Relaxed surfaces of MnAl6Si2 (P-62m)

Miller indices refer to the conventional cell with roughly a = 6.9 Å, c = 3.4 Å. A slab's termination, or an adsorbate's site, needn't be the most stable one. Unless it was free, the lattice is the bulk crystal's, which may come from another functional.

A (10-12) slab (96 Al, 16 Mn and 32 Si atoms), relaxed in r2SCAN with the first 60 atoms held:
144
Lattice="6.7402 0 0 0 24.4222 0 0 0 28.3912" pbc="T T F"
Al 4.24 5.511 11.572
Al 4.24 17.722 11.572
Si 0.002 5.947 11.703
Si 0.002 18.158 11.703
Al 5.475 0.066 11.771
Al 5.475 12.277 11.771
Al 2.105 1.474 12.195
Al 2.105 13.685 12.195
Si 3.372 7.804 12.262
Si 3.372 20.015 12.262
Al 0.87 8.24 12.394
Al 0.87 20.451 12.394
Mn 3.371 3.564 12.824
Al 5.895 3.56 12.823
Al 5.007 9.676 12.826
Mn 3.371 15.775 12.824
Al 5.895 15.771 12.823
Al 5.007 21.887 12.826
Al 0.865 11.117 13.26
Al 0.865 23.328 13.26
Si 3.369 11.54 13.387
Si 3.369 23.751 13.387
Al 2.106 5.661 13.455
Al 2.106 17.872 13.455
Si 6.739 1.196 13.949
Al 5.476 7.076 13.881
Si 6.739 13.408 13.949
Al 5.476 19.287 13.881
Al 4.235 1.619 14.076
Al 4.235 13.83 14.076
Al 1.637 3.06 14.51
Mn 0.001 9.172 14.512
Al 2.525 9.176 14.513
Al 1.637 15.271 14.51
Mn 0.001 21.383 14.512
Al 2.525 21.387 14.513
Al 4.24 4.496 14.942
Al 4.24 16.707 14.942
Si 0.002 4.932 15.074
Al 5.475 11.262 15.141
Si 0.002 17.143 15.074
Al 5.475 23.473 15.141
Al 2.105 0.459 15.565
Si 3.372 6.79 15.633
Al 2.105 12.671 15.565
Si 3.372 19.001 15.633
Al 0.87 7.225 15.764
Al 0.87 19.437 15.764
Mn 3.371 2.549 16.194
Al 5.895 2.546 16.193
Al 5.007 8.661 16.196
Mn 3.371 14.76 16.194
Al 5.895 14.757 16.193
Al 5.007 20.872 16.196
Al 0.865 10.102 16.63
Al 0.865 22.314 16.63
Al 2.106 4.646 16.826
Si 3.369 10.525 16.757
Al 2.106 16.857 16.826
Si 3.369 22.736 16.757
Al 5.192 8.623 7.575
Al 5.192 20.834 7.575
Al 1.648 0.437 7.869
Al 1.648 12.648 7.869
Al 3.659 2.143 7.961
Al 3.659 14.354 7.961
Si 2.899 9.346 8.236
Si 2.899 21.557 8.236
Si 5.214 6.27 8.346
Si 5.214 18.481 8.346
Al 0.432 10.187 8.512
Al 0.432 22.398 8.512
Al 1.344 3.136 8.585
Al 5.612 3.697 8.573
Al 1.344 15.347 8.585
Al 5.612 15.908 8.573
Mn 5.862 0.602 8.952
Mn 5.862 12.813 8.952
Mn 3.346 4.705 9.163
Al 0.879 5.737 9.211
Mn 3.346 16.916 9.163
Al 0.879 17.948 9.211
Al 3.199 7.204 9.585
Al 3.199 19.415 9.585
Al 4.67 10.456 9.736
Al 4.67 22.667 9.736
Si 3.458 0.439 9.874
Si 3.458 12.65 9.874
Al 5.993 7.952 10.243
Al 5.993 20.163 10.243
Al 1.129 12.079 10.473
Al 1.129 24.29 10.473
Si 0.009 2.215 10.638
Al 2.256 9.595 10.64
Si 0.009 14.426 10.638
Al 2.256 21.806 10.64
Al 4.2 2.705 10.721
Al 4.2 14.916 10.721
Mn 6.683 10.148 11.076
Mn 6.683 22.359 11.076
Al 1.65 4.055 11.225
Al 1.65 16.266 11.225
Si 6.728 0.198 17.136
Si 6.728 12.409 17.136
Al 5.522 6.014 17.264
Al 5.522 18.225 17.264
Al 4.211 0.68 17.541
Al 4.211 12.891 17.541
Al 1.56 2.102 17.787
Al 2.462 7.962 17.799
Al 1.56 14.313 17.787
Al 2.462 20.173 17.799
Mn 0.006 8.154 17.921
Mn 0.006 20.365 17.921
Al 4.192 3.585 18.224
Al 4.192 15.796 18.224
Si 6.686 3.923 18.503
Si 6.686 16.135 18.503
Al 5.79 10.427 18.561
Al 5.79 22.638 18.561
Al 0.878 6.193 19.004
Al 0.878 18.404 19.004
Si 3.368 5.859 19.094
Al 1.812 11.88 19.117
Si 3.368 18.07 19.094
Al 1.812 24.091 19.117
Al 4.838 7.833 19.246
Al 4.838 20.044 19.246
Si 3.362 9.879 19.274
Si 3.362 22.09 19.274
Mn 3.19 1.724 19.633
Mn 3.19 13.935 19.633
Al 0.973 9.249 19.863
Al 0.973 21.46 19.863
Al 2.085 3.86 20.039
Al 2.085 16.071 20.039
Al 5.415 2.413 20.314
Al 4.464 12.008 20.303
Al 5.415 14.624 20.314
Al 4.464 24.219 20.303
Al 1.051 1.446 20.862
Si 0.024 11.278 20.91
Al 1.051 13.657 20.862
Si 0.024 23.489 20.91

A (11-21) slab (120 Al, 20 Mn and 40 Si atoms), relaxed in r2SCAN with the first 72 atoms held:
180
Lattice="9.7462 0 0 0 23.3856 0 0 0 27.0587" pbc="T T F"
Si 8.262 1.948 12.008
Si 3.389 3.898 12.008
Si 3.392 7.8 12.011
Si 8.265 9.74 12.011
Si 8.262 13.641 12.008
Si 3.389 15.591 12.008
Si 3.392 19.492 12.011
Si 8.265 21.432 12.011
Al 1.244 2.188 12.312
Al 6.117 3.659 12.312
Al 6.118 8.031 12.313
Al 1.245 9.508 12.313
Al 1.244 13.881 12.312
Al 6.117 15.351 12.312
Al 6.118 19.724 12.313
Al 1.245 21.201 12.313
Al 6.408 0.009 12.616
Al 3.988 1.506 12.634
Al 8.861 4.34 12.634
Al 1.534 5.837 12.616
Al 8.865 7.344 12.638
Al 3.992 10.195 12.638
Al 6.408 11.702 12.616
Al 3.988 13.199 12.634
Al 8.861 16.033 12.634
Al 1.534 17.53 12.616
Al 8.865 19.037 12.638
Al 3.992 21.887 12.638
Mn 2.12 0.005 13.227
Al 9.395 0.001 13.192
Al 4.522 5.845 13.192
Mn 6.993 5.841 13.227
Mn 2.12 11.698 13.227
Al 9.395 11.694 13.192
Al 4.522 17.538 13.192
Mn 6.993 17.534 13.227
Si 5.72 1.948 14.443
Si 0.847 3.898 14.443
Si 0.849 7.8 14.445
Si 5.722 9.74 14.445
Si 5.72 13.641 14.443
Si 0.847 15.591 14.443
Si 0.849 19.492 14.445
Si 5.722 21.432 14.445
Al 8.447 2.188 14.747
Al 3.574 3.659 14.747
Al 3.575 8.031 14.748
Al 8.448 9.508 14.748
Al 8.447 13.881 14.747
Al 3.574 15.351 14.747
Al 3.575 19.724 14.748
Al 8.448 21.201 14.748
Al 3.865 0.009 15.05
Al 1.445 1.506 15.068
Al 6.319 4.34 15.068
Al 8.738 5.837 15.05
Al 6.323 7.344 15.072
Al 1.449 10.195 15.072
Al 3.865 11.702 15.05
Al 1.445 13.199 15.068
Al 6.319 16.033 15.068
Al 8.738 17.53 15.05
Al 6.323 19.037 15.072
Al 1.449 21.887 15.072
Al 6.853 0.001 15.626
Al 1.98 5.845 15.626
Al 6.853 11.694 15.626
Al 1.98 17.538 15.626
Mn 9.323 0.005 15.662
Mn 4.45 5.841 15.662
Mn 9.323 11.698 15.662
Mn 4.45 17.534 15.662
Si 3.356 2.113 7.055
Si 8.229 3.734 7.055
Si 8.215 7.948 7.066
Si 3.342 9.591 7.066
Si 3.356 13.806 7.055
Si 8.229 15.426 7.055
Si 8.215 19.641 7.066
Si 3.342 21.283 7.066
Al 6.037 2.377 7.604
Al 1.164 3.469 7.604
Al 1.159 8.222 7.62
Al 6.032 9.317 7.62
Al 6.037 14.07 7.604
Al 1.164 15.162 7.604
Al 1.159 19.915 7.62
Al 6.032 21.01 7.62
Al 4.358 0.005 7.946
Al 9.231 5.841 7.946
Al 4.358 11.698 7.946
Al 9.231 17.534 7.946
Al 8.654 1.52 8.003
Al 3.781 4.326 8.003
Al 3.774 7.383 8.023
Al 8.647 10.156 8.023
Al 8.654 13.213 8.003
Al 3.781 16.019 8.003
Al 3.774 19.076 8.023
Al 8.647 21.849 8.023
Mn 6.761 -0.002 8.596
Mn 1.888 5.848 8.596
Mn 6.761 11.691 8.596
Mn 1.888 17.541 8.596
Si 0.843 1.833 9.647
Si 5.716 4.013 9.647
Si 0.843 13.526 9.647
Si 5.716 15.706 9.647
Al 3.613 2.083 9.679
Al 8.486 3.763 9.679
Si 5.695 7.691 9.687
Al 8.477 7.902 9.68
Al 3.603 9.637 9.68
Si 0.822 9.849 9.687
Al 3.613 13.776 9.679
Al 8.486 15.456 9.679
Si 5.695 19.383 9.687
Al 8.477 19.595 9.68
Al 3.603 21.33 9.68
Si 0.822 21.541 9.687
Al 8.758 0.013 10.275
Al 6.403 1.719 10.329
Al 1.53 4.127 10.329
Al 3.885 5.834 10.275
Al 1.518 7.552 10.347
Al 6.391 9.987 10.347
Al 8.758 11.706 10.275
Al 6.403 13.412 10.329
Al 1.53 15.82 10.329
Al 3.885 17.526 10.275
Al 1.518 19.245 10.347
Al 6.391 21.68 10.347
Mn 4.677 0.012 10.646
Mn 9.55 5.834 10.646
Mn 4.677 11.705 10.646
Mn 9.55 17.527 10.646
Al 2.153 0.005 10.779
Al 7.026 5.842 10.779
Al 2.153 11.698 10.779
Al 7.026 17.534 10.779
Si 8.133 7.711 16.831
Si 3.26 9.828 16.831
Si 8.133 19.404 16.831
Si 3.26 21.521 16.831
Si 3.255 1.86 16.851
Si 8.128 3.986 16.851
Si 3.255 13.553 16.851
Si 8.128 15.679 16.851
Al 6.147 2.278 17.234
Al 1.274 3.569 17.234
Al 6.147 13.971 17.234
Al 1.274 15.261 17.234
Al 1.305 8.149 17.324
Al 6.178 9.391 17.324
Al 1.305 19.841 17.324
Al 6.178 21.083 17.324
Al 8.973 1.727 17.425
Al 4.1 4.119 17.425
Al 4.132 7.582 17.419
Al 9.005 9.957 17.419
Al 8.973 13.42 17.425
Al 4.1 15.812 17.425
Al 4.132 19.275 17.419
Al 9.005 21.65 17.419
Al 6.405 5.858 17.487
Al 1.532 11.681 17.487
Al 6.405 17.55 17.487
Al 1.532 23.374 17.487
Al 9.525 5.856 17.716
Al 4.652 11.683 17.716
Al 9.525 17.549 17.716
Al 4.652 23.376 17.716
Mn 7.139 0 18.163
Mn 2.266 5.847 18.163
Mn 7.139 11.693 18.163
Mn 2.266 17.539 18.163
Al 4.563 5.856 19.301
Al 9.436 11.683 19.301
Al 4.563 17.549 19.301
Al 9.436 23.376 19.301

A (10-10) slab with C added as an adsorbate (48 Al, 1 C, 8 Mn and 16 Si atoms), relaxed in RPBE with the first 60 atoms held:
73
Lattice="6.8771 0 0 0 6.9008 0 0 0 36.6443" pbc="T T F"
Si 1.719 0 6.049
Si 5.158 0 6.049
Al 0 1.822 6.175
Al 3.439 1.822 6.175
Al 1.719 4.452 6.587
Al 5.158 4.452 6.587
Mn 0 3.467 8.019
Mn 3.439 3.467 8.019
Al 0 6.1 8.139
Al 3.439 6.1 8.139
Al 1.719 1.631 8.221
Al 5.158 1.631 8.221
Al 1.719 4.366 9.622
Al 5.158 4.366 9.622
Si 1.719 0 10.131
Si 5.158 0 10.131
Al 0 2.235 10.389
Al 3.439 2.235 10.389
Al 0 5.606 11.896
Al 3.439 5.606 11.896
Si 1.719 3.47 12.07
Si 5.158 3.47 12.07
Al 1.719 0.902 12.548
Al 5.158 0.902 12.548
Mn 0 0.01 14.101
Mn 3.439 0.01 14.101
Al 0 2.575 14.091
Al 3.439 2.575 14.091
Al 1.719 5.118 14.094
Al 5.158 5.118 14.094
Al 1.719 0.914 15.65
Al 5.158 0.914 15.65
Si 1.719 3.464 16.07
Si 5.158 3.464 16.07
Al 0 5.631 16.321
Al 3.439 5.631 16.321
Al 0 2.181 17.823
Al 3.439 2.181 17.823
Si 1.719 0.013 18.074
Si 5.158 0.013 18.074
Al 1.719 4.364 18.494
Al 5.158 4.364 18.494
Mn 0 3.461 20.044
Mn 3.439 3.461 20.044
Al 1.719 1.667 20.05
Al 5.158 1.667 20.05
Al 0 6.026 20.053
Al 3.439 6.026 20.053
Al 1.719 4.353 21.596
Al 5.158 4.353 21.596
Si 1.719 0.02 22.074
Si 5.158 0.02 22.074
Al 0 2.156 22.248
Al 3.439 2.156 22.248
Al 0 5.685 23.755
Al 3.439 5.685 23.755
Si 1.719 3.451 24.013
Si 5.158 3.451 24.013
Al 1.719 0.916 24.523
Al 5.158 0.916 24.523
Al 1.736 5.087 25.941
Al 5.141 5.087 25.941
Mn 3.439 0.009 26.046
Al 3.439 2.649 26.001
Mn 0 0.015 26.138
Al 0 2.581 26.064
Al 1.688 0.903 27.749
Al 5.189 0.903 27.749
Al 0 5.262 27.944
Si 1.66 3.408 28.046
Si 5.217 3.408 28.046
C 3.439 0.143 28.185
Al 3.439 5.119 28.187

A (10-10) slab with C added as an adsorbate (48 Al, 1 C, 8 Mn and 16 Si atoms), relaxed in RPBE with the first 60 atoms held:
73
Lattice="6.8771 0 0 0 6.9008 0 0 0 36.6443" pbc="T T F"
Si 1.719 0 6.049
Si 5.158 0 6.049
Al 0 1.822 6.175
Al 3.439 1.822 6.175
Al 1.719 4.452 6.587
Al 5.158 4.452 6.587
Mn 0 3.467 8.019
Mn 3.439 3.467 8.019
Al 0 6.1 8.139
Al 3.439 6.1 8.139
Al 1.719 1.631 8.221
Al 5.158 1.631 8.221
Al 1.719 4.366 9.622
Al 5.158 4.366 9.622
Si 1.719 0 10.131
Si 5.158 0 10.131
Al 0 2.235 10.389
Al 3.439 2.235 10.389
Al 0 5.606 11.896
Al 3.439 5.606 11.896
Si 1.719 3.47 12.07
Si 5.158 3.47 12.07
Al 1.719 0.902 12.548
Al 5.158 0.902 12.548
Mn 0 0.01 14.101
Mn 3.439 0.01 14.101
Al 0 2.575 14.091
Al 3.439 2.575 14.091
Al 1.719 5.118 14.094
Al 5.158 5.118 14.094
Al 1.719 0.914 15.65
Al 5.158 0.914 15.65
Si 1.719 3.464 16.07
Si 5.158 3.464 16.07
Al 0 5.631 16.321
Al 3.439 5.631 16.321
Al 0 2.181 17.823
Al 3.439 2.181 17.823
Si 1.719 0.013 18.074
Si 5.158 0.013 18.074
Al 1.719 4.364 18.494
Al 5.158 4.364 18.494
Mn 0 3.461 20.044
Mn 3.439 3.461 20.044
Al 1.719 1.667 20.05
Al 5.158 1.667 20.05
Al 0 6.026 20.053
Al 3.439 6.026 20.053
Al 1.719 4.353 21.596
Al 5.158 4.353 21.596
Si 1.719 0.02 22.074
Si 5.158 0.02 22.074
Al 0 2.156 22.248
Al 3.439 2.156 22.248
Al 0 5.685 23.755
Al 3.439 5.685 23.755
Si 1.719 3.451 24.013
Si 5.158 3.451 24.013
Al 1.719 0.916 24.523
Al 5.158 0.916 24.523
Al 3.449 2.603 25.894
Al 6.85 2.626 25.897
Mn 3.461 0.036 26.04
Al 5.125 5.086 26.01
Mn 6.848 0.039 26.073
Al 1.733 5.083 26.258
Al 1.701 1.047 27.479
Al 5.202 0.976 27.648
Si 4.879 3.458 28.107
Al 6.732 5.516 28.207
Al 3.479 5.804 28.274
Si 2.425 3.251 28.354
C 1.707 4.927 28.537

A (10-10) slab with H added as an adsorbate (48 Al, 1 H, 8 Mn and 16 Si atoms), relaxed in RPBE with the first 60 atoms held:
73
Lattice="6.8771 0 0 0 6.9008 0 0 0 36.6443" pbc="T T F"
Si 1.719 0 6.049
Si 5.158 0 6.049
Al 0 1.822 6.175
Al 3.439 1.822 6.175
Al 1.719 4.452 6.587
Al 5.158 4.452 6.587
Mn 0 3.467 8.019
Mn 3.439 3.467 8.019
Al 0 6.1 8.139
Al 3.439 6.1 8.139
Al 1.719 1.631 8.221
Al 5.158 1.631 8.221
Al 1.719 4.366 9.622
Al 5.158 4.366 9.622
Si 1.719 0 10.131
Si 5.158 0 10.131
Al 0 2.235 10.389
Al 3.439 2.235 10.389
Al 0 5.606 11.896
Al 3.439 5.606 11.896
Si 1.719 3.47 12.07
Si 5.158 3.47 12.07
Al 1.719 0.902 12.548
Al 5.158 0.902 12.548
Mn 0 0.01 14.101
Mn 3.439 0.01 14.101
Al 0 2.575 14.091
Al 3.439 2.575 14.091
Al 1.719 5.118 14.094
Al 5.158 5.118 14.094
Al 1.719 0.914 15.65
Al 5.158 0.914 15.65
Si 1.719 3.464 16.07
Si 5.158 3.464 16.07
Al 0 5.631 16.321
Al 3.439 5.631 16.321
Al 0 2.181 17.823
Al 3.439 2.181 17.823
Si 1.719 0.013 18.074
Si 5.158 0.013 18.074
Al 1.719 4.364 18.494
Al 5.158 4.364 18.494
Mn 0 3.461 20.044
Mn 3.439 3.461 20.044
Al 1.719 1.667 20.05
Al 5.158 1.667 20.05
Al 0 6.026 20.053
Al 3.439 6.026 20.053
Al 1.719 4.353 21.596
Al 5.158 4.353 21.596
Si 1.719 0.02 22.074
Si 5.158 0.02 22.074
Al 0 2.156 22.248
Al 3.439 2.156 22.248
Al 0 5.685 23.755
Al 3.439 5.685 23.755
Si 1.719 3.451 24.013
Si 5.158 3.451 24.013
Al 1.719 0.916 24.523
Al 5.158 0.916 24.523
Al 1.671 5.085 25.94
Al 0.045 2.598 26.017
Al 5.247 5.069 25.983
Mn 0.002 0.03 26.06
Mn 3.429 0 26.141
Al 3.384 2.619 26.079
Al 5.182 1.009 27.539
Al 1.698 0.843 27.756
Al 3.451 5.137 27.939
Si 1.616 3.397 28.052
Si 5.381 3.509 28.126
Al 0.164 5.526 28.129
H 1.261 6.63 29.157

A (10-10) slab with H added as an adsorbate (48 Al, 1 H, 8 Mn and 16 Si atoms), relaxed in RPBE with the first 60 atoms held:
73
Lattice="6.8771 0 0 0 6.9008 0 0 0 36.6443" pbc="T T F"
Si 1.719 0 6.049
Si 5.158 0 6.049
Al 0 1.822 6.175
Al 3.439 1.822 6.175
Al 1.719 4.452 6.587
Al 5.158 4.452 6.587
Mn 0 3.467 8.019
Mn 3.439 3.467 8.019
Al 0 6.1 8.139
Al 3.439 6.1 8.139
Al 1.719 1.631 8.221
Al 5.158 1.631 8.221
Al 1.719 4.366 9.622
Al 5.158 4.366 9.622
Si 1.719 0 10.131
Si 5.158 0 10.131
Al 0 2.235 10.389
Al 3.439 2.235 10.389
Al 0 5.606 11.896
Al 3.439 5.606 11.896
Si 1.719 3.47 12.07
Si 5.158 3.47 12.07
Al 1.719 0.902 12.548
Al 5.158 0.902 12.548
Mn 0 0.01 14.101
Mn 3.439 0.01 14.101
Al 0 2.575 14.091
Al 3.439 2.575 14.091
Al 1.719 5.118 14.094
Al 5.158 5.118 14.094
Al 1.719 0.914 15.65
Al 5.158 0.914 15.65
Si 1.719 3.464 16.07
Si 5.158 3.464 16.07
Al 0 5.631 16.321
Al 3.439 5.631 16.321
Al 0 2.181 17.823
Al 3.439 2.181 17.823
Si 1.719 0.013 18.074
Si 5.158 0.013 18.074
Al 1.719 4.364 18.494
Al 5.158 4.364 18.494
Mn 0 3.461 20.044
Mn 3.439 3.461 20.044
Al 1.719 1.667 20.05
Al 5.158 1.667 20.05
Al 0 6.026 20.053
Al 3.439 6.026 20.053
Al 1.719 4.353 21.596
Al 5.158 4.353 21.596
Si 1.719 0.02 22.074
Si 5.158 0.02 22.074
Al 0 2.156 22.248
Al 3.439 2.156 22.248
Al 0 5.685 23.755
Al 3.439 5.685 23.755
Si 1.719 3.451 24.013
Si 5.158 3.451 24.013
Al 1.719 0.916 24.523
Al 5.158 0.916 24.523
Al 0 2.617 25.954
Al 1.615 5.08 25.986
Al 5.262 5.08 25.986
Mn 0 0.033 26.086
Al 3.439 2.676 26.055
Mn 3.439 6.9 26.135
Al 1.706 1.022 27.542
Al 5.171 1.022 27.542
Al 3.439 5.129 27.93
Si 1.533 3.462 28.055
Si 5.344 3.462 28.055
Al 0 5.566 28.265
H 0 6.063 29.81

A (10-10) slab with H added as an adsorbate (48 Al, 1 H, 8 Mn and 16 Si atoms), relaxed in RPBE with the first 60 atoms held:
73
Lattice="6.8771 0 0 0 6.9008 0 0 0 36.6443" pbc="T T F"
Si 1.719 0 6.049
Si 5.158 0 6.049
Al 0 1.822 6.175
Al 3.439 1.822 6.175
Al 1.719 4.452 6.587
Al 5.158 4.452 6.587
Mn 0 3.467 8.019
Mn 3.439 3.467 8.019
Al 0 6.1 8.139
Al 3.439 6.1 8.139
Al 1.719 1.631 8.221
Al 5.158 1.631 8.221
Al 1.719 4.366 9.622
Al 5.158 4.366 9.622
Si 1.719 0 10.131
Si 5.158 0 10.131
Al 0 2.235 10.389
Al 3.439 2.235 10.389
Al 0 5.606 11.896
Al 3.439 5.606 11.896
Si 1.719 3.47 12.07
Si 5.158 3.47 12.07
Al 1.719 0.902 12.548
Al 5.158 0.902 12.548
Mn 0 0.01 14.101
Mn 3.439 0.01 14.101
Al 0 2.575 14.091
Al 3.439 2.575 14.091
Al 1.719 5.118 14.094
Al 5.158 5.118 14.094
Al 1.719 0.914 15.65
Al 5.158 0.914 15.65
Si 1.719 3.464 16.07
Si 5.158 3.464 16.07
Al 0 5.631 16.321
Al 3.439 5.631 16.321
Al 0 2.181 17.823
Al 3.439 2.181 17.823
Si 1.719 0.013 18.074
Si 5.158 0.013 18.074
Al 1.719 4.364 18.494
Al 5.158 4.364 18.494
Mn 0 3.461 20.044
Mn 3.439 3.461 20.044
Al 1.719 1.667 20.05
Al 5.158 1.667 20.05
Al 0 6.026 20.053
Al 3.439 6.026 20.053
Al 1.719 4.353 21.596
Al 5.158 4.353 21.596
Si 1.719 0.02 22.074
Si 5.158 0.02 22.074
Al 0 2.156 22.248
Al 3.439 2.156 22.248
Al 0 5.685 23.755
Al 3.439 5.685 23.755
Si 1.719 3.451 24.013
Si 5.158 3.451 24.013
Al 1.719 0.916 24.523
Al 5.158 0.916 24.523
Al 5.158 5.084 25.934
Al 1.719 5.068 25.958
Mn 3.444 0.013 26.101
Mn 6.872 0.013 26.101
Al 3.492 2.602 26.075
Al 6.824 2.602 26.075
Al 1.719 0.984 27.546
Al 5.158 0.815 27.813
Al 3.485 5.304 28.002
Al 6.83 5.304 28.002
Si 5.158 3.402 28.067
Si 1.719 3.482 28.108
H 5.158 6.806 29.239
